Relaxed structures from a DFT study of a neutral N atom on Si's site in H-covered Si(001)-2×1

They can include metastable forms, forms that only their symmetry keeps from distorting, and reference structures, such as a clean host or a free molecule. Many lattices were held, and may come from another functional. Learned potentials proposed many of the starting structures, and made any amorphous part.

A slab (48 H, 1 N and 223 Si atoms, net moment 1 μB), relaxed in r2SCAN+rVV10 with the first 64 atoms held:
272
Lattice="15.3748 0 0 0 15.3748 0 0 0 32.5" pbc="T T F"
H 1.133 1.922 6
H 2.711 1.922 6
H 4.977 1.922 6
H 6.554 1.922 6
H 8.82 1.922 6
H 10.398 1.922 6
H 12.664 1.922 6
H 14.242 1.922 6
H 1.133 5.766 6
H 2.711 5.766 6
H 4.977 5.766 6
H 6.554 5.766 6
H 8.82 5.766 6
H 10.398 5.766 6
H 12.664 5.766 6
H 14.242 5.766 6
H 1.133 9.609 6
H 2.711 9.609 6
H 4.977 9.609 6
H 6.554 9.609 6
H 8.82 9.609 6
H 10.398 9.609 6
H 12.664 9.609 6
H 14.242 9.609 6
H 1.133 13.453 6
H 2.711 13.453 6
H 4.977 13.453 6
H 6.554 13.453 6
H 8.82 13.453 6
H 10.398 13.453 6
H 12.664 13.453 6
H 14.242 13.453 6
Si 0 1.922 6.968
Si 3.844 1.922 6.968
Si 7.687 1.922 6.968
Si 11.531 1.922 6.968
Si 0 5.766 6.968
Si 3.844 5.766 6.968
Si 7.687 5.766 6.968
Si 11.531 5.766 6.968
Si 0 9.609 6.968
Si 3.844 9.609 6.968
Si 7.687 9.609 6.968
Si 11.531 9.609 6.968
Si 0 13.453 6.968
Si 3.844 13.453 6.968
Si 7.687 13.453 6.968
Si 11.531 13.453 6.968
Si 0 0 8.327
Si 3.844 0 8.327
Si 7.687 0 8.327
Si 11.531 0 8.327
Si 0 3.844 8.327
Si 3.844 3.844 8.327
Si 7.687 3.844 8.327
Si 11.531 3.844 8.327
Si 0 7.687 8.327
Si 3.844 7.687 8.327
Si 7.687 7.687 8.327
Si 11.531 7.687 8.327
Si 0 11.531 8.327
Si 3.844 11.531 8.327
Si 7.687 11.531 8.327
Si 11.531 11.531 8.327
Si 1.921 0 9.679
Si 5.765 0 9.687
Si 9.61 0 9.679
Si 13.453 0 9.694
Si 1.922 3.845 9.678
Si 5.765 3.844 9.685
Si 9.61 3.845 9.678
Si 13.453 3.846 9.687
Si 1.922 7.687 9.678
Si 5.765 7.688 9.686
Si 9.61 7.687 9.678
Si 13.453 7.688 9.688
Si 1.922 11.53 9.678
Si 5.765 11.531 9.685
Si 9.61 11.53 9.678
Si 13.453 11.53 9.687
Si 1.92 1.924 11.031
Si 5.766 1.924 11.045
Si 9.611 1.924 11.031
Si 1.921 5.766 11.031
Si 5.765 5.766 11.044
Si 9.609 5.766 11.031
Si 13.452 5.766 11.049
Si 1.921 9.609 11.031
Si 5.765 9.609 11.044
Si 9.61 9.609 11.031
Si 13.453 9.609 11.049
Si 1.92 13.451 11.031
Si 5.765 13.451 11.045
Si 9.611 13.451 11.031
Si 13.453 1.929 11.052
Si 13.453 13.447 11.052
Si 0.012 1.93 12.402
Si 3.834 1.926 12.392
Si 7.697 1.925 12.393
Si 11.519 1.931 12.402
Si 0.009 5.767 12.398
Si 3.835 5.767 12.394
Si 7.696 5.766 12.393
Si 11.521 5.768 12.398
Si 0.01 9.607 12.398
Si 3.835 9.609 12.394
Si 7.696 9.608 12.393
Si 11.521 9.608 12.398
Si 0.012 13.444 12.402
Si 7.697 13.45 12.392
Si 11.52 13.445 12.401
Si 3.833 13.45 12.393
Si 0.01 0 13.747
Si 3.828 0.001 13.743
Si 7.702 0 13.743
Si 11.52 0.001 13.746
Si 3.829 3.847 13.752
Si 7.7 3.847 13.752
Si 0.021 3.855 13.767
Si 11.508 3.856 13.767
Si 0.014 7.687 13.757
Si 3.832 7.688 13.751
Si 7.697 7.687 13.751
Si 11.515 7.688 13.757
Si 0.022 11.519 13.767
Si 3.83 11.529 13.753
Si 7.701 11.528 13.752
Si 11.509 11.52 13.766
Si 1.919 0 15.125
Si 5.765 0 15.068
Si 9.611 0.001 15.125
Si 13.452 0 15.079
Si 5.764 3.845 15.078
Si 13.452 3.848 15.086
Si 1.927 7.688 15.14
Si 5.765 7.688 15.083
Si 9.603 7.688 15.14
Si 13.452 7.687 15.083
Si 5.765 11.53 15.078
Si 13.453 11.528 15.086
Si 1.936 3.864 15.158
Si 9.594 3.864 15.157
Si 1.936 11.512 15.157
Si 9.594 11.513 15.156
Si 5.764 1.92 16.414
Si 13.452 1.922 16.426
Si 5.764 5.764 16.427
Si 13.452 5.769 16.432
Si 5.764 9.612 16.427
Si 13.451 9.606 16.431
Si 5.764 13.455 16.415
Si 13.452 13.454 16.426
Si 1.917 1.922 16.493
Si 9.612 1.922 16.493
Si 1.951 5.796 16.54
Si 9.578 5.795 16.539
Si 1.95 9.58 16.54
Si 9.578 9.581 16.539
Si 1.917 13.454 16.493
Si 9.612 13.454 16.493
Si 3.877 1.92 17.801
Si 7.651 1.921 17.8
Si 11.569 1.92 17.819
Si 15.334 1.92 17.819
Si 11.562 5.768 17.82
Si 15.341 5.768 17.821
Si 11.562 9.608 17.82
Si 15.341 9.607 17.821
Si 3.877 13.455 17.8
Si 7.652 13.456 17.8
Si 11.569 13.456 17.818
Si 15.334 13.456 17.819
Si 3.93 5.814 17.875
Si 7.599 5.814 17.875
Si 3.929 9.561 17.875
Si 7.599 9.562 17.874
Si 3.894 3.844 19.148
Si 7.633 3.845 19.148
Si 3.894 11.531 19.147
Si 7.634 11.531 19.147
Si 3.887 0 19.153
Si 7.639 0.001 19.153
Si 11.588 0 19.181
Si 15.314 0 19.181
Si 11.582 3.842 19.173
Si 15.321 3.842 19.173
Si 11.544 7.688 19.168
Si 15.357 7.687 19.169
Si 11.582 11.534 19.172
Si 15.321 11.533 19.173
Si 4.136 7.688 19.331
Si 7.391 7.689 19.33
Si 1.921 0 20.415
Si 9.606 0 20.415
Si 1.925 3.845 20.411
Si 9.602 3.846 20.409
Si 2.01 7.687 20.389
Si 9.517 7.688 20.388
Si 1.925 11.53 20.41
Si 9.602 11.53 20.409
Si 5.763 0 20.59
Si 13.451 3.842 20.635
Si 5.763 3.935 20.583
N 5.761 7.69 20.564
Si 13.45 7.688 20.628
Si 5.763 11.44 20.582
Si 13.451 11.535 20.635
Si 13.451 0.001 20.658
Si 1.926 1.923 21.731
Si 9.603 1.924 21.729
Si 1.909 5.781 21.707
Si 9.616 5.781 21.705
Si 1.91 9.594 21.706
Si 9.616 9.594 21.705
Si 1.925 13.452 21.73
Si 9.602 13.452 21.729
Si 5.761 6.037 21.762
Si 5.762 9.337 21.759
Si 5.763 1.961 21.968
Si 13.45 5.766 22.025
Si 13.45 9.61 22.024
Si 5.763 13.414 21.968
Si 13.45 1.934 22.052
Si 13.45 13.443 22.053
Si 3.781 5.838 23.108
Si 7.743 5.838 23.105
Si 3.782 9.537 23.106
Si 7.743 9.536 23.104
Si 3.754 1.925 23.206
Si 7.774 1.923 23.204
Si 0.123 5.774 23.23
Si 11.401 5.774 23.23
Si 0.124 9.602 23.229
Si 11.401 9.602 23.229
Si 3.753 13.452 23.205
Si 7.774 13.452 23.205
Si 0.138 1.933 23.258
Si 11.388 1.934 23.259
Si 0.138 13.442 23.259
Si 11.388 13.442 23.259
Si 3.162 0.001 24.439
Si 8.366 0 24.438
Si 0.807 3.871 24.435
Si 3.225 3.899 24.36
Si 8.298 3.898 24.356
Si 10.715 3.872 24.435
Si 0.741 7.688 24.446
Si 3.139 7.688 24.402
Si 8.385 7.688 24.401
Si 10.784 7.688 24.445
Si 0.808 11.504 24.434
Si 3.226 11.477 24.357
Si 8.298 11.476 24.356
Si 10.715 11.504 24.435
Si 0.757 0.001 24.462
Si 10.771 0.001 24.462
H 3.785 3.939 25.743
H 7.737 3.939 25.739
H 3.786 11.436 25.74
H 7.737 11.435 25.739
H 3.714 0 25.825
H 7.814 0 25.825
H 0.22 7.689 25.844
H 3.721 7.689 25.776
H 7.803 7.688 25.775
H 11.304 7.688 25.844
H 0.332 11.488 25.85
H 0.241 0.001 25.863
H 11.287 0.001 25.862
H 0.33 3.887 25.85
H 11.192 3.888 25.85
H 11.191 11.487 25.85

A slab (48 H, 1 N and 223 Si atoms, net moment 1 μB), relaxed in r2SCAN+rVV10 with the first 64 atoms held:
272
Lattice="15.3748 0 0 0 15.3748 0 0 0 32.5" pbc="T T F"
H 1.133 1.922 6
H 2.711 1.922 6
H 4.977 1.922 6
H 6.554 1.922 6
H 8.82 1.922 6
H 10.398 1.922 6
H 12.664 1.922 6
H 14.242 1.922 6
H 1.133 5.766 6
H 2.711 5.766 6
H 4.977 5.766 6
H 6.554 5.766 6
H 8.82 5.766 6
H 10.398 5.766 6
H 12.664 5.766 6
H 14.242 5.766 6
H 1.133 9.609 6
H 2.711 9.609 6
H 4.977 9.609 6
H 6.554 9.609 6
H 8.82 9.609 6
H 10.398 9.609 6
H 12.664 9.609 6
H 14.242 9.609 6
H 1.133 13.453 6
H 2.711 13.453 6
H 4.977 13.453 6
H 6.554 13.453 6
H 8.82 13.453 6
H 10.398 13.453 6
H 12.664 13.453 6
H 14.242 13.453 6
Si 0 1.922 6.968
Si 3.844 1.922 6.968
Si 7.687 1.922 6.968
Si 11.531 1.922 6.968
Si 0 5.766 6.968
Si 3.844 5.766 6.968
Si 7.687 5.766 6.968
Si 11.531 5.766 6.968
Si 0 9.609 6.968
Si 3.844 9.609 6.968
Si 7.687 9.609 6.968
Si 11.531 9.609 6.968
Si 0 13.453 6.968
Si 3.844 13.453 6.968
Si 7.687 13.453 6.968
Si 11.531 13.453 6.968
Si 0 0 8.327
Si 3.844 0 8.327
Si 7.687 0 8.327
Si 11.531 0 8.327
Si 0 3.844 8.327
Si 3.844 3.844 8.327
Si 7.687 3.844 8.327
Si 11.531 3.844 8.327
Si 0 7.687 8.327
Si 3.844 7.687 8.327
Si 7.687 7.687 8.327
Si 11.531 7.687 8.327
Si 0 11.531 8.327
Si 3.844 11.531 8.327
Si 7.687 11.531 8.327
Si 11.531 11.531 8.327
Si 1.92 0.001 9.678
Si 5.766 0.003 9.686
Si 9.612 0.001 9.678
Si 13.453 0.005 9.694
Si 1.921 3.844 9.678
Si 5.766 3.845 9.684
Si 9.61 3.844 9.678
Si 13.453 3.845 9.686
Si 1.921 7.685 9.678
Si 5.766 7.686 9.685
Si 9.61 7.685 9.678
Si 13.453 7.685 9.688
Si 1.921 11.529 9.678
Si 5.766 11.531 9.685
Si 9.61 11.529 9.678
Si 13.453 11.529 9.689
Si 1.919 1.924 11.031
Si 5.766 1.926 11.045
Si 9.612 1.924 11.031
Si 1.921 5.764 11.032
Si 5.765 5.764 11.044
Si 9.611 5.764 11.032
Si 13.453 5.762 11.049
Si 1.92 9.606 11.031
Si 5.766 9.608 11.042
Si 9.611 9.606 11.031
Si 13.453 9.604 11.05
Si 1.918 13.452 11.029
Si 5.766 13.454 11.041
Si 9.614 13.453 11.029
Si 13.453 13.452 11.048
Si 13.453 1.934 11.059
Si 0.014 1.935 12.409
Si 3.833 1.926 12.392
Si 7.699 1.926 12.392
Si 11.518 1.936 12.408
Si 0.009 5.761 12.399
Si 3.835 5.763 12.393
Si 7.696 5.763 12.393
Si 11.522 5.761 12.4
Si 0.01 9.601 12.4
Si 3.835 9.606 12.39
Si 7.696 9.606 12.39
Si 11.522 9.601 12.4
Si 0.007 13.448 12.399
Si 11.524 13.449 12.399
Si 3.833 13.456 12.386
Si 7.699 13.456 12.386
Si 0.01 0.003 13.749
Si 3.829 0.003 13.743
Si 7.703 0.003 13.743
Si 11.522 0.003 13.748
Si 3.833 7.684 13.749
Si 7.698 7.684 13.749
Si 3.828 11.533 13.737
Si 7.704 11.533 13.737
Si 3.829 3.844 13.754
Si 7.702 3.844 13.754
Si 0.027 3.857 13.781
Si 11.504 3.857 13.781
Si 0.015 7.676 13.76
Si 11.516 7.677 13.76
Si 0.012 11.521 13.757
Si 11.52 11.522 13.757
Si 1.92 0.007 15.125
Si 5.766 0.004 15.069
Si 9.613 0.007 15.125
Si 5.766 3.837 15.076
Si 13.453 3.839 15.096
Si 1.93 7.678 15.14
Si 5.765 7.684 15.081
Si 9.601 7.678 15.14
Si 13.453 7.671 15.089
Si 1.928 11.525 15.132
Si 5.766 11.543 15.054
Si 9.604 11.525 15.132
Si 13.454 11.51 15.094
Si 13.453 15.37 15.084
Si 1.947 3.87 15.174
Si 9.584 3.87 15.174
Si 5.766 1.919 16.424
Si 13.453 1.912 16.439
Si 5.765 5.752 16.423
Si 13.453 5.755 16.446
Si 5.765 9.628 16.394
Si 13.453 9.581 16.446
Si 13.453 13.443 16.424
Si 5.766 13.458 16.409
Si 1.923 1.922 16.505
Si 9.609 1.922 16.504
Si 1.927 9.596 16.497
Si 9.604 9.596 16.497
Si 1.917 13.456 16.482
Si 9.616 13.456 16.482
Si 1.975 5.8 16.569
Si 9.556 5.8 16.569
Si 3.883 1.932 17.819
Si 7.649 1.932 17.818
Si 11.567 1.904 17.83
Si 15.339 1.904 17.83
Si 11.554 5.745 17.829
Si 15.352 5.746 17.829
Si 3.898 9.613 17.8
Si 7.633 9.613 17.8
Si 11.553 9.579 17.826
Si 15.352 9.579 17.826
Si 11.568 13.436 17.811
Si 15.339 13.436 17.811
Si 3.874 13.473 17.791
Si 7.658 13.473 17.791
Si 3.97 5.827 17.914
Si 7.561 5.827 17.914
Si 3.889 11.547 19.123
Si 7.643 11.547 19.123
Si 3.893 0.004 19.165
Si 7.639 0.004 19.165
Si 3.91 3.843 19.194
Si 7.622 3.843 19.194
Si 11.574 3.823 19.19
Si 15.332 3.822 19.19
Si 0.023 7.653 19.184
Si 11.508 7.653 19.184
Si 11.582 11.511 19.164
Si 15.324 11.511 19.164
Si 11.585 15.347 19.18
Si 15.323 15.347 19.18
Si 4.203 7.798 19.272
Si 7.328 7.798 19.272
N 5.766 8.113 20.201
Si 1.934 3.811 20.441
Si 9.598 3.811 20.442
Si 2.077 7.641 20.41
Si 9.454 7.641 20.41
Si 1.93 11.501 20.397
Si 9.603 11.501 20.397
Si 1.925 15.347 20.424
Si 9.608 15.347 20.423
Si 5.766 11.484 20.55
Si 13.453 3.81 20.642
Si 13.453 7.654 20.62
Si 13.453 11.494 20.623
Si 5.766 15.337 20.612
Si 13.454 15.319 20.644
Si 5.766 3.782 20.66
Si 5.766 9.337 21.578
Si 1.906 9.558 21.689
Si 9.626 9.558 21.689
Si 1.93 13.414 21.726
Si 9.602 13.414 21.726
Si 1.925 1.882 21.758
Si 9.608 1.882 21.758
Si 1.959 5.728 21.759
Si 9.572 5.728 21.76
Si 13.453 1.87 22.024
Si 13.453 5.739 22.027
Si 13.454 9.571 22.017
Si 5.766 13.395 21.968
Si 13.453 13.387 22.049
Si 5.766 1.857 22.051
Si 5.767 5.543 22.206
Si 3.812 9.448 23.027
Si 7.721 9.448 23.027
Si 0.127 5.727 23.242
Si 11.405 5.727 23.241
Si 0.13 9.551 23.22
Si 11.404 9.551 23.219
Si 3.757 13.392 23.202
Si 7.775 13.391 23.202
Si 0.11 1.861 23.253
Si 3.724 1.854 23.271
Si 7.808 1.854 23.27
Si 11.422 1.86 23.253
Si 3.719 5.663 23.319
Si 7.814 5.662 23.321
Si 0.144 13.379 23.254
Si 11.388 13.379 23.254
Si 3.27 11.382 24.308
Si 8.265 11.382 24.308
Si 0.755 7.648 24.449
Si 10.779 7.648 24.449
Si 3.159 7.654 24.417
Si 8.375 7.654 24.417
Si 0.847 11.439 24.418
Si 10.687 11.439 24.418
Si 3.084 3.747 24.524
Si 8.451 3.745 24.524
Si 0.686 3.789 24.472
Si 10.848 3.788 24.472
Si 0.731 15.307 24.468
Si 3.134 15.286 24.465
Si 8.395 15.286 24.464
Si 10.799 15.307 24.468
H 3.835 11.332 25.689
H 7.7 11.331 25.689
H 0.112 3.809 25.85
H 11.423 3.809 25.849
H 0.236 7.673 25.848
H 11.299 7.673 25.848
H 3.717 7.772 25.796
H 7.817 7.772 25.797
H 0.397 11.428 25.842
H 11.138 11.427 25.841
H 3.612 3.739 25.919
H 7.922 3.736 25.92
H 0.198 15.308 25.862
H 3.677 15.281 25.855
H 7.852 15.281 25.854
H 11.332 15.307 25.862

A slab (48 H, 1 N and 223 Si atoms, net moment 1 μB), relaxed in r2SCAN+rVV10 with the first 64 atoms held:
272
Lattice="15.3748 0 0 0 15.3748 0 0 0 32.5" pbc="T T F"
H 1.133 1.922 6
H 2.711 1.922 6
H 4.977 1.922 6
H 6.554 1.922 6
H 8.82 1.922 6
H 10.398 1.922 6
H 12.664 1.922 6
H 14.242 1.922 6
H 1.133 5.766 6
H 2.711 5.766 6
H 4.977 5.766 6
H 6.554 5.766 6
H 8.82 5.766 6
H 10.398 5.766 6
H 12.664 5.766 6
H 14.242 5.766 6
H 1.133 9.609 6
H 2.711 9.609 6
H 4.977 9.609 6
H 6.554 9.609 6
H 8.82 9.609 6
H 10.398 9.609 6
H 12.664 9.609 6
H 14.242 9.609 6
H 1.133 13.453 6
H 2.711 13.453 6
H 4.977 13.453 6
H 6.554 13.453 6
H 8.82 13.453 6
H 10.398 13.453 6
H 12.664 13.453 6
H 14.242 13.453 6
Si 0 1.922 6.968
Si 3.844 1.922 6.968
Si 7.687 1.922 6.968
Si 11.531 1.922 6.968
Si 0 5.766 6.968
Si 3.844 5.766 6.968
Si 7.687 5.766 6.968
Si 11.531 5.766 6.968
Si 0 9.609 6.968
Si 3.844 9.609 6.968
Si 7.687 9.609 6.968
Si 11.531 9.609 6.968
Si 0 13.453 6.968
Si 3.844 13.453 6.968
Si 7.687 13.453 6.968
Si 11.531 13.453 6.968
Si 0 0 8.327
Si 3.844 0 8.327
Si 7.687 0 8.327
Si 11.531 0 8.327
Si 0 3.844 8.327
Si 3.844 3.844 8.327
Si 7.687 3.844 8.327
Si 11.531 3.844 8.327
Si 0 7.687 8.327
Si 3.844 7.687 8.327
Si 7.687 7.687 8.327
Si 11.531 7.687 8.327
Si 0 11.531 8.327
Si 3.844 11.531 8.327
Si 7.687 11.531 8.327
Si 11.531 11.531 8.327
Si 1.922 0.001 9.69
Si 5.765 0 9.686
Si 9.609 0 9.68
Si 13.454 0 9.686
Si 1.922 3.846 9.681
Si 5.766 3.845 9.684
Si 9.609 3.844 9.677
Si 13.453 3.845 9.684
Si 1.922 7.688 9.682
Si 5.766 7.687 9.684
Si 9.609 7.687 9.677
Si 13.453 7.687 9.684
Si 1.922 11.53 9.681
Si 5.765 11.53 9.684
Si 9.609 11.531 9.677
Si 13.453 11.53 9.684
Si 1.922 1.931 11.044
Si 5.765 1.924 11.042
Si 9.61 1.924 11.032
Si 13.454 1.924 11.042
Si 1.922 5.766 11.037
Si 5.767 5.766 11.043
Si 9.61 5.766 11.03
Si 13.452 5.766 11.043
Si 1.923 9.609 11.037
Si 5.767 9.608 11.043
Si 9.61 9.609 11.029
Si 13.452 9.609 11.042
Si 1.922 13.445 11.044
Si 5.765 13.451 11.042
Si 9.609 13.451 11.032
Si 13.453 13.451 11.042
Si 0 1.933 12.403
Si 3.844 1.932 12.403
Si 7.693 1.925 12.392
Si 11.526 1.925 12.392
Si 0.003 5.767 12.397
Si 3.841 5.767 12.397
Si 7.696 5.766 12.392
Si 11.523 5.766 12.392
Si 0.003 9.609 12.397
Si 3.842 9.608 12.398
Si 7.696 9.608 12.392
Si 11.523 9.609 12.392
Si 0 13.444 12.403
Si 3.843 13.443 12.403
Si 7.692 13.45 12.392
Si 11.525 13.45 12.392
Si 0.009 0.001 13.745
Si 3.834 0 13.745
Si 7.697 0 13.743
Si 11.52 0 13.743
Si 7.703 7.687 13.749
Si 11.518 7.688 13.749
Si 7.699 3.847 13.751
Si 11.522 3.847 13.751
Si 3.849 3.857 13.769
Si 15.37 3.857 13.769
Si 0.005 7.688 13.755
Si 3.841 7.688 13.755
Si 3.849 11.519 13.769
Si 7.698 11.528 13.75
Si 11.521 11.528 13.751
Si 15.37 11.519 13.768
Si 1.921 0.001 15.121
Si 5.766 0.001 15.076
Si 9.609 0 15.119
Si 13.452 0 15.076
Si 1.922 3.847 15.126
Si 9.61 3.841 15.124
Si 5.788 3.869 15.115
Si 13.431 3.868 15.115
Si 1.923 7.688 15.124
Si 5.776 7.688 15.091
Si 9.61 7.687 15.131
Si 13.444 7.688 15.09
Si 1.921 11.529 15.126
Si 5.788 11.507 15.114
Si 9.61 11.534 15.124
Si 13.431 11.507 15.114
Si 5.766 1.923 16.424
Si 13.449 1.922 16.425
Si 5.766 13.453 16.424
Si 13.45 13.453 16.424
Si 1.92 1.923 16.486
Si 9.608 1.919 16.486
Si 1.923 5.768 16.487
Si 5.807 5.803 16.479
Si 9.612 5.759 16.491
Si 13.415 5.802 16.479
Si 1.922 9.608 16.487
Si 5.806 9.573 16.479
Si 9.611 9.615 16.49
Si 13.414 9.573 16.478
Si 1.92 13.453 16.485
Si 9.608 13.456 16.486
Si 3.875 1.923 17.807
Si 7.653 1.918 17.807
Si 11.562 1.918 17.808
Si 15.339 1.923 17.808
Si 3.881 5.77 17.81
Si 15.34 5.77 17.811
Si 3.88 9.606 17.81
Si 15.339 9.607 17.811
Si 3.875 13.453 17.807
Si 7.653 13.457 17.807
Si 11.563 13.457 17.807
Si 15.34 13.453 17.808
Si 7.718 5.812 17.886
Si 11.505 5.812 17.887
Si 7.717 9.563 17.886
Si 11.504 9.563 17.886
Si 3.889 0 19.16
Si 7.638 0 19.164
Si 11.579 0 19.164
Si 15.327 0.001 19.162
Si 3.89 3.845 19.161
Si 7.643 3.841 19.156
Si 11.576 3.84 19.156
Si 15.327 3.845 19.163
Si 3.92 7.688 19.156
Si 15.302 7.688 19.157
Si 3.89 11.531 19.161
Si 7.642 11.535 19.155
Si 11.575 11.534 19.155
Si 15.326 11.531 19.162
Si 7.902 7.688 19.346
Si 11.32 7.688 19.347
Si 1.921 0 20.418
Si 9.609 0 20.411
Si 1.922 3.846 20.419
Si 9.609 3.93 20.397
Si 1.924 7.688 20.417
N 9.611 7.688 20.399
Si 9.609 11.445 20.396
Si 1.921 11.53 20.419
Si 5.76 0.001 20.611
Si 13.456 0 20.613
Si 5.765 3.849 20.606
Si 13.452 3.849 20.608
Si 5.836 7.688 20.586
Si 13.385 7.688 20.587
Si 5.765 11.527 20.606
Si 13.451 11.527 20.608
Si 9.61 6.033 21.483
Si 9.61 9.341 21.481
Si 1.922 1.923 21.736
Si 9.609 1.963 21.712
Si 1.923 5.768 21.737
Si 1.923 9.607 21.737
Si 9.608 13.411 21.712
Si 1.921 13.453 21.736
Si 5.76 1.926 21.998
Si 13.457 1.925 21.999
Si 5.751 5.785 21.977
Si 13.467 5.786 21.98
Si 5.751 9.591 21.977
Si 13.468 9.591 21.979
Si 13.457 13.45 21.999
Si 5.76 13.45 21.998
Si 7.844 5.849 23.063
Si 11.375 5.849 23.065
Si 7.844 9.527 23.062
Si 11.375 9.527 23.063
Si 0.112 1.924 23.235
Si 3.732 1.924 23.235
Si 7.798 1.931 23.209
Si 11.419 1.931 23.21
Si 0.111 5.771 23.235
Si 3.735 5.771 23.235
Si 0.111 9.605 23.235
Si 3.735 9.606 23.234
Si 7.798 13.444 23.209
Si 11.418 13.445 23.21
Si 0.112 13.452 23.235
Si 3.731 13.453 23.235
Si 8.417 3.922 24.301
Si 10.8 3.922 24.301
Si 8.416 11.454 24.3
Si 10.8 11.454 24.3
Si 8.407 0.001 24.43
Si 10.808 0.001 24.43
Si 8.409 7.689 24.402
Si 10.808 7.689 24.403
Si 0.719 0.001 24.452
Si 3.125 0.001 24.452
Si 0.719 3.847 24.451
Si 3.126 3.847 24.45
Si 0.721 7.688 24.457
Si 3.125 7.688 24.456
Si 0.719 11.529 24.451
Si 3.126 11.529 24.45
H 7.866 4.066 25.682
H 11.35 4.066 25.683
H 7.866 11.308 25.681
H 11.351 11.309 25.682
H 0.184 0.001 25.846
H 3.659 0 25.846
H 7.871 0 25.823
H 11.343 0 25.824
H 0.186 3.847 25.845
H 3.659 3.848 25.844
H 0.183 7.688 25.849
H 3.662 7.688 25.849
H 7.821 7.689 25.773
H 11.395 7.689 25.775
H 0.186 11.527 25.845
H 3.66 11.528 25.844
